Relaxed structures from a DFT study of W(CO)6 adsorbed on Ge(100)-(2×1), with one Cl on each dimer atom

They can include metastable forms and reference structures, such as a clean host or a free molecule. Learned potentials proposed many of the starting structures, and made any amorphous part.

A slab (C6Cl8Ge56H16O6W), relaxed in r2SCAN+rVV10 with the first 32 atoms held:
93
Lattice="11.3135 0 0 0 11.3135 0 0 0 32" pbc="T T F"
H 3.676 0.848 5.005
H 9.331 0.846 5
H 4.809 1.98 5.005
H 10.467 1.982 5
H 0.846 3.675 5
H 6.505 3.676 5.005
H 1.982 4.811 5
H 7.637 4.809 5.005
H 3.675 6.503 5
H 9.333 6.505 5.005
H 4.811 7.639 5
H 10.465 7.637 5.005
H 0.848 9.333 5.005
H 6.503 9.331 5
H 1.98 10.465 5.005
H 7.639 10.467 5
Ge 2.828 0 5.937
Ge 8.485 0 5.937
Ge 0 2.828 5.937
Ge 5.657 2.828 5.937
Ge 2.828 5.657 5.937
Ge 8.485 5.657 5.937
Ge 0 8.485 5.937
Ge 5.657 8.485 5.937
Ge 1.414 1.414 7.351
Ge 7.071 1.414 7.351
Ge 4.243 4.243 7.351
Ge 9.899 4.243 7.351
Ge 1.414 7.071 7.351
Ge 7.071 7.071 7.351
Ge 4.243 9.899 7.351
Ge 9.899 9.899 7.351
Ge 11.297 0.014 8.757
Ge 8.498 2.813 8.757
Ge 2.809 2.854 8.757
Ge 0.025 5.638 8.758
Ge 5.631 5.676 8.757
Ge 2.847 8.46 8.757
Ge 8.471 8.502 8.758
Ge 5.673 11.3 8.757
Ge 4.243 1.428 10.095
Ge 7.056 4.242 10.095
Ge 9.912 7.072 10.096
Ge 1.413 9.886 10.096
Ge 9.904 1.42 10.229
Ge 1.429 4.258 10.25
Ge 4.226 7.056 10.25
Ge 7.065 9.894 10.23
Ge 2.828 0 11.448
Ge 8.483 5.657 11.448
Ge 5.636 2.848 11.493
Ge 0.019 8.466 11.493
Ge 8.484 0.001 11.662
Ge 0.009 2.839 11.678
Ge 5.645 8.475 11.678
Ge 2.827 5.657 11.753
Ge 1.479 1.358 12.983
Ge 7.017 1.468 12.976
Ge 9.84 4.309 12.982
Ge 7.125 7.005 12.984
Ge 9.952 9.847 12.975
Ge 4.175 9.956 12.983
Ge 4.301 4.182 13.096
Ge 1.353 7.131 13.098
Ge 5.17 0.488 14.233
Ge 7.995 3.315 14.235
Ge 8.97 8.001 14.232
Ge 0.485 10.826 14.234
Ge 3.367 2.236 14.268
Ge 6.245 5.118 14.27
Ge 10.717 6.196 14.266
Ge 2.289 9.077 14.268
O 2.815 5.656 15.721
Cl 11.245 0.017 16.247
Cl 8.499 2.76 16.247
Cl 8.467 8.553 16.246
Cl 5.725 11.297 16.246
Cl 2.818 2.452 16.341
Cl 10.922 5.641 16.338
Cl 6.02 5.665 16.342
Cl 2.842 8.863 16.34
C 2.809 5.657 16.871
O 0.534 3.401 18.89
C 1.343 4.209 18.896
C 4.244 4.207 18.939
W 2.793 5.658 18.907
C 1.343 7.111 18.908
C 4.243 7.108 18.919
O 0.536 7.919 18.922
O 5.051 7.916 18.926
O 5.05 3.4 18.969
C 2.769 5.661 20.961
O 2.754 5.663 22.102

A slab (C6Cl8Ge56H16O6W), relaxed in r2SCAN+rVV10 with the first 32 atoms held:
93
Lattice="11.3135 0 0 0 11.3135 0 0 0 32" pbc="T T F"
H 3.676 0.848 5.005
H 9.331 0.846 5
H 4.809 1.98 5.005
H 10.467 1.982 5
H 0.846 3.675 5
H 6.505 3.676 5.005
H 1.982 4.811 5
H 7.637 4.809 5.005
H 3.675 6.503 5
H 9.333 6.505 5.005
H 4.811 7.639 5
H 10.465 7.637 5.005
H 0.848 9.333 5.005
H 6.503 9.331 5
H 1.98 10.465 5.005
H 7.639 10.467 5
Ge 2.828 0 5.937
Ge 8.485 0 5.937
Ge 0 2.828 5.937
Ge 5.657 2.828 5.937
Ge 2.828 5.657 5.937
Ge 8.485 5.657 5.937
Ge 0 8.485 5.937
Ge 5.657 8.485 5.937
Ge 1.414 1.414 7.351
Ge 7.071 1.414 7.351
Ge 4.243 4.243 7.351
Ge 9.899 4.243 7.351
Ge 1.414 7.071 7.351
Ge 7.071 7.071 7.351
Ge 4.243 9.899 7.351
Ge 9.899 9.899 7.351
Ge 11.292 0.026 8.755
Ge 2.803 2.85 8.755
Ge 8.503 2.815 8.759
Ge 0.013 5.639 8.76
Ge 5.644 5.675 8.76
Ge 2.854 8.464 8.755
Ge 8.467 8.499 8.76
Ge 5.678 11.287 8.755
Ge 4.237 1.409 10.076
Ge 7.077 4.248 10.107
Ge 9.893 7.065 10.107
Ge 1.42 9.905 10.075
Ge 9.898 1.424 10.244
Ge 1.405 4.243 10.244
Ge 4.252 7.07 10.244
Ge 7.072 9.89 10.244
Ge 5.647 2.818 11.447
Ge 0.011 8.496 11.445
Ge 2.828 0 11.456
Ge 8.485 5.656 11.511
Ge 8.485 0 11.684
Ge 11.302 2.839 11.714
Ge 2.829 5.656 11.684
Ge 5.667 8.474 11.714
Ge 1.477 1.351 12.998
Ge 6.994 1.468 12.984
Ge 4.296 4.166 12.984
Ge 1.36 7.148 12.98
Ge 9.976 9.845 12.98
Ge 4.179 9.962 12.998
Ge 9.833 4.308 13.069
Ge 7.137 7.004 13.069
Ge 5.128 0.519 14.253
Ge 3.347 2.3 14.253
Ge 7.937 3.308 14.28
Ge 6.136 5.109 14.28
Ge 10.835 6.205 14.276
Ge 9.033 8.007 14.276
Ge 2.308 9.013 14.252
Ge 0.528 10.794 14.252
Cl 8.448 2.514 16.226
Cl 5.342 5.621 16.226
Cl 0.327 5.685 16.216
O 8.488 5.659 16.166
Cl 8.513 8.812 16.216
Cl 0.046 0 16.282
Cl 2.826 2.779 16.283
Cl 2.829 8.532 16.282
Cl 5.607 11.311 16.283
C 8.504 5.677 17.319
O 10.8 3.461 19.226
C 9.99 7.167 19.239
O 6.282 7.971 19.218
O 10.796 7.973 19.169
O 6.284 3.454 19.344
C 9.993 4.266 19.283
W 8.54 5.715 19.325
C 7.088 7.165 19.277
C 7.09 4.262 19.352
C 8.58 5.759 21.388
O 8.601 5.784 22.529

A slab (C6Cl8Ge56H16O6W), relaxed in r2SCAN+rVV10 with the first 32 atoms held:
93
Lattice="11.3135 0 0 0 11.3135 0 0 0 32" pbc="T T F"
H 3.676 0.848 5.005
H 9.331 0.846 5
H 4.809 1.98 5.005
H 10.467 1.982 5
H 0.846 3.675 5
H 6.505 3.676 5.005
H 1.982 4.811 5
H 7.637 4.809 5.005
H 3.675 6.503 5
H 9.333 6.505 5.005
H 4.811 7.639 5
H 10.465 7.637 5.005
H 0.848 9.333 5.005
H 6.503 9.331 5
H 1.98 10.465 5.005
H 7.639 10.467 5
Ge 2.828 0 5.937
Ge 8.485 0 5.937
Ge 0 2.828 5.937
Ge 5.657 2.828 5.937
Ge 2.828 5.657 5.937
Ge 8.485 5.657 5.937
Ge 0 8.485 5.937
Ge 5.657 8.485 5.937
Ge 1.414 1.414 7.351
Ge 7.071 1.414 7.351
Ge 4.243 4.243 7.351
Ge 9.899 4.243 7.351
Ge 1.414 7.071 7.351
Ge 7.071 7.071 7.351
Ge 4.243 9.899 7.351
Ge 9.899 9.899 7.351
Ge 11.287 0.022 8.755
Ge 2.815 2.847 8.759
Ge 8.498 2.811 8.758
Ge 0.026 5.636 8.754
Ge 5.639 5.671 8.76
Ge 2.849 8.459 8.753
Ge 8.463 8.511 8.756
Ge 5.675 11.3 8.758
Ge 4.249 1.42 10.106
Ge 7.065 4.236 10.106
Ge 9.905 7.076 10.074
Ge 1.409 9.894 10.074
Ge 9.887 1.416 10.244
Ge 1.421 4.242 10.242
Ge 4.243 7.064 10.243
Ge 7.069 9.911 10.244
Ge 8.498 5.665 11.444
Ge 2.82 11.301 11.444
Ge 5.658 2.828 11.509
Ge -0.001 8.487 11.454
Ge 8.472 0.013 11.716
Ge 11.31 2.83 11.683
Ge 2.836 5.649 11.709
Ge 5.655 8.489 11.683
Ge 1.468 1.338 12.974
Ge 9.841 4.317 12.987
Ge 7.147 7.016 12.974
Ge 1.349 7.135 12.995
Ge 9.961 9.837 12.997
Ge 4.168 9.957 12.987
Ge 7.002 1.482 13.075
Ge 4.306 4.179 13.058
Ge 10.793 6.185 14.25
Ge 9.011 7.964 14.247
Ge 2.299 9.004 14.249
Ge 0.521 10.787 14.248
Ge 5.104 0.487 14.286
Ge 3.303 2.288 14.267
Ge 7.998 3.379 14.287
Ge 6.197 5.181 14.268
Cl 2.478 2.825 16.193
O 5.649 2.837 16.226
Cl 8.784 2.873 16.236
Cl 5.66 6.007 16.194
Cl 5.607 11.016 16.237
Cl 0.004 5.709 16.279
Cl 2.775 8.479 16.279
Cl 8.526 8.485 16.276
Cl 0.006 11.271 16.279
C 5.55 2.926 17.37
O 3.158 5.357 18.849
C 3.943 4.553 19.049
O 3.094 0.853 19.288
C 3.901 1.659 19.329
C 6.837 4.529 19.344
O 7.662 5.317 19.312
W 5.361 3.102 19.364
C 6.782 1.644 19.607
O 7.575 0.829 19.713
C 5.152 3.317 21.406
O 5.035 3.445 22.533
